Relaxed crystal structures

Bi8Te7 (P-3m1), relaxed in r2SCAN+rVV10:
{"group": "P-3m1", "cell": {"a": 4.436, "c": 92.2}, "sites": [["Bi", "2c", 0, 0, 0.0687], ["Bi", "2c", 0, 0, 0.1334], ["Bi", "2c", 0, 0, 0.3359], ["Bi", "2c", 0, 0, 0.4007], ["Bi", "2d", "1/3", "2/3", 0.0218], ["Bi", "2d", "1/3", "2/3", 0.0865], ["Bi", "2d", "1/3", "2/3", 0.289], ["Bi", "2d", "1/3", "2/3", 0.3538], ["Bi", "2d", "1/3", "2/3", 0.4911], ["Bi", "2d", "1/3", "2/3", 0.5558], ["Bi", "2d", "1/3", "2/3", 0.7547], ["Bi", "2d", "1/3", "2/3", 0.8229], ["Te", "1a", 0, 0, 0], ["Te", "2c", 0, 0, 0.1954], ["Te", "2c", 0, 0, 0.2673], ["Te", "2c", 0, 0, 0.4627], ["Te", "2d", "1/3", "2/3", 0.1551], ["Te", "2d", "1/3", "2/3", 0.2271], ["Te", "2d", "1/3", "2/3", 0.4225], ["Te", "2d", "1/3", "2/3", 0.6178], ["Te", "2d", "1/3", "2/3", 0.6925], ["Te", "2d", "1/3", "2/3", 0.8851], ["Te", "2d", "1/3", "2/3", 0.9598]]}

Bi3Te (Pmm2), relaxed in r2SCAN+rVV10:
{"group": "Pmm2", "cell": {"a": 4.472, "b": 6.456, "c": 4.671}, "sites": [["Bi", "1a", 0, 0, 0], ["Bi", "1b", 0, 0.5, 0.0265], ["Bi", "1c", 0.5, 0, 0.5391], ["Te", "1d", 0.5, 0.5, 0.5271]]}

Ni2BiTe (P-6m2), relaxed in r2SCAN+rVV10:
{"group": "P-6m2", "cell": {"a": 4.034, "c": 5.233}, "sites": [["Ni", "2g", 0, 0, 0.2571], ["Bi", "1c", "1/3", "2/3", 0], ["Te", "1f", "2/3", "1/3", 0.5]]}

Bi3Te (Pmmm), relaxed in LDA:
{"group": "Pmmm", "cell": {"a": 4.348, "b": 4.655, "c": 6.372}, "sites": [["Bi", "1a", 0, 0, 0], ["Bi", "1c", 0, 0, 0.5], ["Bi", "1f", 0.5, 0.5, 0], ["Te", "1h", 0.5, 0.5, 0.5]]}

Pd2BiTe (P-6m2), relaxed in r2SCAN+rVV10:
{"group": "P-6m2", "cell": {"a": 4.226, "c": 5.652}, "sites": [["Pd", "2g", 0, 0, 0.2515], ["Bi", "1c", "1/3", "2/3", 0], ["Te", "1f", "2/3", "1/3", 0.5]]}

BiNiTe (Pmn21), relaxed in r2SCAN+rVV10:
{"group": "Pmn2_1", "cell": {"a": 3.978, "b": 5.399, "c": 6.417}, "sites": [["Bi", "2a", 0, 0.02, 0], ["Ni", "2a", 0, 0.2692, 0.3591], ["Te", "2a", 0, 0.471, 0.7197]]}

BiPtTe (Pmn21), relaxed in r2SCAN+rVV10:
{"group": "Pmn2_1", "cell": {"a": 4.226, "b": 5.538, "c": 6.678}, "sites": [["Bi", "2a", 0, 0.0266, 0], ["Pt", "2a", 0, 0.2583, 0.3679], ["Te", "2a", 0, 0.4677, 0.7334]]}
